Relaxed surfaces of La2Mo2O7 (Pnnm)

Miller indices refer to the conventional cell with roughly a = 6.0 Å, b = 12.2 Å, c = 3.9 Å. A slab's termination, or an adsorbate's site, needn't be the most stable one. Unless it was free, the lattice is the bulk crystal's, which may come from another functional.

A (010) slab (8 La, 8 Mo and 28 O atoms), relaxed in r2SCAN+U:
44
Lattice="6.0405 0 0 0 7.8585 0 0 0 26.8371" pbc="T T F"
O 2.565 1.969 6.518
O 2.483 5.843 6.529
La 3.755 3.868 7.17
La 3.719 0.037 7.288
O 5.348 2.057 7.646
O 5.368 5.821 7.69
O 1.237 0.033 7.993
Mo 1.275 5.885 8.033
Mo 1.228 1.952 8.121
O 1.669 3.874 8.373
O 2.989 1.63 9.076
O 2.952 6.237 9.094
O 4.411 3.925 9.633
Mo 4.804 1.961 9.815
Mo 4.792 5.896 9.807
O 4.841 7.857 9.796
O 0.669 5.809 10.175
O 0.657 2.03 10.289
La 2.18 3.927 10.92
La 2.172 7.858 10.885
O 3.73 1.957 11.604
O 3.709 5.891 11.592
O 0.689 3.957 12.74
O 0.705 7.82 12.724
La 5.208 1.968 13.428
La 5.188 5.898 13.429
O 3.67 3.987 14.053
O 3.681 7.782 14.15
Mo 1.766 0.001 14.52
O 1.799 1.964 14.511
Mo 1.776 3.931 14.521
O 1.387 5.892 14.719
O 5.961 0.343 15.224
O 6.002 3.591 15.259
O 4.68 5.839 15.963
Mo 4.241 3.914 16.214
O 4.248 1.997 16.344
Mo 4.289 7.853 16.295
O 2.34 7.798 16.639
O 2.32 4.016 16.689
La 0.693 2.001 17.041
La 0.729 5.832 17.169
O 5.582 3.935 17.818
O 5.499 7.807 17.797

A (010) slab with H added as an adsorbate (1 H, 8 La, 8 Mo and 28 O atoms, net moment 1 μB), relaxed in r2SCAN+U with the first 16 atoms held:
45
Lattice="6.0405 0 0 0 7.8585 0 0 0 26.8371" pbc="T T F"
O 2.565 1.969 6.518
O 2.483 5.843 6.529
La 3.755 3.868 7.17
La 3.719 0.037 7.288
O 5.348 2.057 7.646
O 5.368 5.821 7.69
O 1.237 0.033 7.993
Mo 1.275 5.885 8.033
Mo 1.228 1.952 8.121
O 1.669 3.874 8.373
O 2.989 1.63 9.076
O 2.952 6.237 9.094
O 4.411 3.925 9.633
Mo 4.804 1.961 9.815
Mo 4.792 5.896 9.807
O 4.841 7.857 9.796
O 0.666 5.806 10.173
O 0.653 2.033 10.294
La 2.182 0.001 10.881
La 2.187 3.928 10.938
O 3.731 1.955 11.607
O 3.706 5.898 11.599
O 0.713 7.832 12.715
O 0.711 3.933 12.761
La 5.24 1.974 13.402
La 5.186 5.893 13.435
O 3.676 3.956 14.034
O 3.683 7.822 14.15
Mo 1.773 7.848 14.504
O 1.779 1.957 14.558
Mo 1.77 3.909 14.586
O 1.402 5.89 14.689
O 5.969 0.351 15.236
O 6 3.608 15.326
O 4.706 5.908 15.885
Mo 4.158 3.917 16.144
Mo 4.255 0.009 16.296
O 4.18 1.953 16.51
O 2.144 3.973 16.745
O 2.275 7.789 16.655
La 0.702 1.923 16.981
La 0.73 5.888 17.062
O 5.483 7.741 17.803
O 5.387 3.966 18.038
H 4.818 3.826 18.799

A (010) slab with H added as an adsorbate (1 H, 8 La, 8 Mo and 28 O atoms, net moment 1 μB), relaxed in r2SCAN+U with the first 16 atoms held:
45
Lattice="6.0405 0 0 0 7.8585 0 0 0 26.8371" pbc="T T F"
O 2.565 1.969 6.518
O 2.483 5.843 6.529
La 3.755 3.868 7.17
La 3.719 0.037 7.288
O 5.348 2.057 7.646
O 5.368 5.821 7.69
O 1.237 0.033 7.993
Mo 1.275 5.885 8.033
Mo 1.228 1.952 8.121
O 1.669 3.874 8.373
O 2.989 1.63 9.076
O 2.952 6.237 9.094
O 4.411 3.925 9.633
Mo 4.804 1.961 9.815
Mo 4.792 5.896 9.807
O 4.841 7.857 9.796
O 0.667 5.806 10.171
O 0.654 2.027 10.297
La 2.187 0 10.879
La 2.188 3.922 10.928
O 3.738 1.96 11.605
O 3.701 5.897 11.597
O 0.727 7.802 12.736
O 0.701 3.923 12.758
La 5.278 1.968 13.414
La 5.189 5.884 13.438
O 3.744 3.993 14.094
O 3.749 7.797 14.194
O 1.934 1.952 14.445
Mo 1.809 3.899 14.543
Mo 1.822 7.805 14.489
O 1.388 5.87 14.664
O 0.053 0.52 15.286
O 0.058 3.454 15.367
O 4.831 5.92 15.927
Mo 4.283 3.883 16.205
Mo 4.365 0.065 16.333
O 3.817 1.91 16.563
O 2.353 7.619 16.644
O 2.266 4.077 16.691
La 1.196 1.882 16.962
La 0.793 5.871 17.116
O 5.618 7.819 17.805
O 5.545 3.811 18.048
H 5.017 3.565 18.813

A (010) slab with H added as an adsorbate (1 H, 8 La, 8 Mo and 28 O atoms, net moment 1 μB), relaxed in r2SCAN+U with the first 16 atoms held:
45
Lattice="6.0405 0 0 0 7.8585 0 0 0 26.8371" pbc="T T F"
O 2.565 1.969 6.518
O 2.483 5.843 6.529
La 3.755 3.868 7.17
La 3.719 0.037 7.288
O 5.348 2.057 7.646
O 5.368 5.821 7.69
O 1.237 0.033 7.993
Mo 1.275 5.885 8.033
Mo 1.228 1.952 8.121
O 1.669 3.874 8.373
O 2.989 1.63 9.076
O 2.952 6.237 9.094
O 4.411 3.925 9.633
Mo 4.804 1.961 9.815
Mo 4.792 5.896 9.807
O 4.841 7.857 9.796
O 0.666 5.813 10.183
O 0.655 2.024 10.297
La 2.19 0.001 10.943
La 2.182 3.927 10.922
O 3.717 1.974 11.596
O 3.707 5.883 11.591
O 0.673 3.944 12.737
O 0.68 7.838 12.761
La 5.169 1.95 13.409
La 5.156 5.892 13.406
O 3.524 3.935 13.943
O 3.517 7.847 13.918
Mo 1.679 3.926 14.561
Mo 1.66 7.851 14.641
O 1.477 1.968 14.688
O 1.384 5.884 14.736
O 5.846 3.857 15.24
O 5.852 0.067 15.326
O 4.322 5.839 15.883
O 4.219 2.011 15.958
Mo 3.939 7.856 15.994
Mo 3.99 3.927 16.082
O 2.113 3.941 16.738
O 1.991 7.846 16.775
La 0.434 2.034 17.005
La 0.438 5.826 17.04
O 5.256 3.933 17.78
O 5.076 0 17.936
H 4.478 0.018 18.687

A (010) slab with H added as an adsorbate (1 H, 8 La, 8 Mo and 28 O atoms, net moment 1 μB), relaxed in r2SCAN+U with the first 16 atoms held:
45
Lattice="6.0405 0 0 0 7.8585 0 0 0 26.8371" pbc="T T F"
O 2.565 1.969 6.518
O 2.483 5.843 6.529
La 3.755 3.868 7.17
La 3.719 0.037 7.288
O 5.348 2.057 7.646
O 5.368 5.821 7.69
O 1.237 0.033 7.993
Mo 1.275 5.885 8.033
Mo 1.228 1.952 8.121
O 1.669 3.874 8.373
O 2.989 1.63 9.076
O 2.952 6.237 9.094
O 4.411 3.925 9.633
Mo 4.804 1.961 9.815
Mo 4.792 5.896 9.807
O 4.841 7.857 9.796
O 0.666 5.81 10.178
O 0.653 2.03 10.3
La 2.208 0.004 10.908
La 2.19 3.928 10.91
O 3.731 1.983 11.602
O 3.711 5.87 11.595
O 0.755 0.012 12.734
O 0.742 3.913 12.786
La 5.306 1.953 13.37
La 5.203 5.904 13.444
O 3.742 7.779 14.091
O 3.745 4.026 14.209
Mo 1.837 7.837 14.544
O 2.019 1.973 14.624
Mo 1.829 3.936 14.562
O 1.365 5.893 14.668
O 0.054 0.52 15.273
O 6.011 3.379 15.324
O 4.89 5.899 15.922
Mo 4.361 0.016 16.269
Mo 4.382 3.969 16.38
O 2.424 4.161 16.642
O 2.327 7.672 16.662
La 1.061 1.907 17.041
O 3.867 1.987 17.043
La 0.805 5.993 17.24
O 5.717 0.117 17.877
H 4.274 1.892 17.918
O 5.546 3.973 17.879

A (010) slab with H added as an adsorbate (1 H, 8 La, 8 Mo and 28 O atoms, net moment 1 μB), relaxed in r2SCAN+U with the first 16 atoms held:
45
Lattice="6.0405 0 0 0 7.8585 0 0 0 26.8371" pbc="T T F"
O 2.565 1.969 6.518
O 2.483 5.843 6.529
La 3.755 3.868 7.17
La 3.719 0.037 7.288
O 5.348 2.057 7.646
O 5.368 5.821 7.69
O 1.237 0.033 7.993
Mo 1.275 5.885 8.033
Mo 1.228 1.952 8.121
O 1.669 3.874 8.373
O 2.989 1.63 9.076
O 2.952 6.237 9.094
O 4.411 3.925 9.633
Mo 4.804 1.961 9.815
Mo 4.792 5.896 9.807
O 4.841 7.857 9.796
O 0.666 5.812 10.178
O 0.653 2.027 10.302
La 2.196 0.003 10.895
La 2.193 3.928 10.917
O 3.727 1.96 11.605
O 3.708 5.896 11.597
O 0.757 0.018 12.766
O 0.735 3.918 12.755
La 5.306 1.971 13.366
La 5.201 5.884 13.446
O 3.738 3.999 14.108
O 3.737 7.748 14.202
O 2.012 1.947 14.628
Mo 1.831 3.946 14.552
Mo 1.825 7.844 14.56
O 1.363 5.889 14.678
O 6.004 0.536 15.313
O 0.051 3.401 15.284
O 4.883 5.878 15.925
Mo 4.357 3.904 16.281
Mo 4.376 7.812 16.376
O 2.425 7.61 16.643
O 2.322 4.103 16.672
La 1.056 2.017 17.043
O 3.864 1.936 17.055
La 0.797 5.791 17.244
H 4.276 2.012 17.929
O 5.717 3.807 17.888
O 5.538 7.817 17.877

A (010) slab with H added as an adsorbate (1 H, 8 La, 8 Mo and 28 O atoms, net moment 1 μB), relaxed in r2SCAN+U with the first 16 atoms held:
45
Lattice="6.0405 0 0 0 7.8585 0 0 0 26.8371" pbc="T T F"
O 2.565 1.969 6.518
O 2.483 5.843 6.529
La 3.755 3.868 7.17
La 3.719 0.037 7.288
O 5.348 2.057 7.646
O 5.368 5.821 7.69
O 1.237 0.033 7.993
Mo 1.275 5.885 8.033
Mo 1.228 1.952 8.121
O 1.669 3.874 8.373
O 2.989 1.63 9.076
O 2.952 6.237 9.094
O 4.411 3.925 9.633
Mo 4.804 1.961 9.815
Mo 4.792 5.896 9.807
O 4.841 7.857 9.796
O 0.667 5.818 10.182
O 0.656 2.018 10.299
La 2.187 0.001 10.934
La 2.18 3.928 10.933
O 3.704 1.961 11.586
O 3.709 5.898 11.589
O 0.656 3.943 12.714
O 0.665 7.84 12.786
La 5.156 1.973 13.386
La 5.147 5.875 13.404
O 3.491 0.012 13.928
O 3.493 3.921 13.88
Mo 1.658 3.925 14.568
Mo 1.638 7.852 14.633
O 1.397 1.963 14.71
O 1.425 5.893 14.72
O 5.815 3.939 15.192
O 5.847 7.848 15.388
O 4.254 1.904 15.864
O 4.231 5.952 15.879
Mo 3.893 0.003 16.019
Mo 3.952 3.928 16.002
O 1.964 3.92 16.727
O 2.093 0.006 16.776
La 0.386 2.086 17.013
La 0.383 5.778 17.015
O 5.211 3.933 17.751
O 4.993 0.008 17.941
H 4.394 0.006 18.692

A (010) slab with H added as an adsorbate (1 H, 8 La, 8 Mo and 28 O atoms, net moment 1 μB), relaxed in r2SCAN+U with the first 16 atoms held:
45
Lattice="6.0405 0 0 0 7.8585 0 0 0 26.8371" pbc="T T F"
O 2.565 1.969 6.518
O 2.483 5.843 6.529
La 3.755 3.868 7.17
La 3.719 0.037 7.288
O 5.348 2.057 7.646
O 5.368 5.821 7.69
O 1.237 0.033 7.993
Mo 1.275 5.885 8.033
Mo 1.228 1.952 8.121
O 1.669 3.874 8.373
O 2.989 1.63 9.076
O 2.952 6.237 9.094
O 4.411 3.925 9.633
Mo 4.804 1.961 9.815
Mo 4.792 5.896 9.807
O 4.841 7.857 9.796
O 0.667 5.814 10.188
O 0.655 2.023 10.306
La 2.186 0.001 10.923
La 2.18 3.929 10.944
O 3.71 1.965 11.589
O 3.709 5.895 11.587
O 0.656 3.938 12.737
O 0.71 7.84 12.777
La 5.181 1.992 13.378
La 5.167 5.86 13.392
O 3.538 0.004 13.943
O 3.642 3.925 13.915
Mo 1.681 3.926 14.582
Mo 1.681 7.853 14.617
O 1.418 1.908 14.744
O 1.392 5.941 14.759
O 5.827 3.905 15.291
O 5.841 0.009 15.409
O 4.212 1.957 15.942
O 4.233 5.898 15.925
Mo 3.944 0.009 16.019
Mo 3.989 3.935 16.015
O 2.127 3.923 16.755
O 2.134 7.843 16.781
La 0.438 2.077 17.003
La 0.439 5.792 17.015
O 5.278 3.935 17.782
O 5.062 0.008 17.937
H 4.479 0.011 18.701

A (010) slab with H added as an adsorbate (1 H, 8 La, 8 Mo and 28 O atoms, net moment 1 μB), relaxed in r2SCAN+U with the first 16 atoms held:
45
Lattice="6.0405 0 0 0 7.8585 0 0 0 26.8371" pbc="T T F"
O 2.565 1.969 6.518
O 2.483 5.843 6.529
La 3.755 3.868 7.17
La 3.719 0.037 7.288
O 5.348 2.057 7.646
O 5.368 5.821 7.69
O 1.237 0.033 7.993
Mo 1.275 5.885 8.033
Mo 1.228 1.952 8.121
O 1.669 3.874 8.373
O 2.989 1.63 9.076
O 2.952 6.237 9.094
O 4.411 3.925 9.633
Mo 4.804 1.961 9.815
Mo 4.792 5.896 9.807
O 4.841 7.857 9.796
O 0.668 5.803 10.185
O 0.656 2.036 10.297
La 2.189 0 10.914
La 2.172 3.929 10.945
O 3.71 1.978 11.586
O 3.71 5.871 11.584
O 0.68 7.835 12.699
O 0.649 3.937 12.796
La 5.16 1.943 13.391
La 5.151 5.905 13.406
O 3.517 3.924 13.943
O 3.52 7.856 13.887
Mo 1.648 3.925 14.627
Mo 1.673 7.851 14.555
O 1.447 1.961 14.685
O 1.459 5.889 14.7
O 5.839 7.849 15.18
O 5.871 3.932 15.39
O 4.272 2.018 15.888
O 4.26 5.832 15.904
Mo 3.928 3.924 16.032
Mo 3.984 7.855 16.012
O 1.993 0 16.719
O 2.119 3.916 16.771
La 0.426 1.842 17.012
La 0.424 6.01 17.016
O 5.257 7.854 17.752
O 5.046 3.922 17.946
H 4.465 3.919 18.712

A (010) slab with H added as an adsorbate (1 H, 8 La, 8 Mo and 28 O atoms, net moment 1 μB), relaxed in r2SCAN+U with the first 16 atoms held:
45
Lattice="6.0405 0 0 0 7.8585 0 0 0 26.8371" pbc="T T F"
O 2.565 1.969 6.518
O 2.483 5.843 6.529
La 3.755 3.868 7.17
La 3.719 0.037 7.288
O 5.348 2.057 7.646
O 5.368 5.821 7.69
O 1.237 0.033 7.993
Mo 1.275 5.885 8.033
Mo 1.228 1.952 8.121
O 1.669 3.874 8.373
O 2.989 1.63 9.076
O 2.952 6.237 9.094
O 4.411 3.925 9.633
Mo 4.804 1.961 9.815
Mo 4.792 5.896 9.807
O 4.841 7.857 9.796
O 0.668 5.806 10.18
O 0.656 2.036 10.291
La 2.18 0.004 10.871
La 2.181 3.928 10.938
O 3.737 1.953 11.606
O 3.706 5.889 11.589
O 0.735 0.003 12.715
O 0.695 3.929 12.772
La 5.256 2.004 13.405
La 5.196 5.894 13.425
O 3.838 3.952 14.068
O 3.716 7.781 14.171
Mo 1.805 0.02 14.486
O 1.814 1.94 14.587
Mo 1.804 3.954 14.57
O 1.338 5.976 14.714
O 5.961 0.389 15.26
O 6.04 3.629 15.478
O 4.643 5.849 15.981
Mo 4.204 3.898 16.155
Mo 4.288 0.003 16.308
O 4.2 2.007 16.441
O 2.331 7.782 16.668
O 2.31 4.068 16.762
La 0.801 1.924 16.955
La 0.757 5.895 17.043
O 5.52 7.811 17.807
O 5.442 3.946 18.061
H 4.918 3.86 18.86
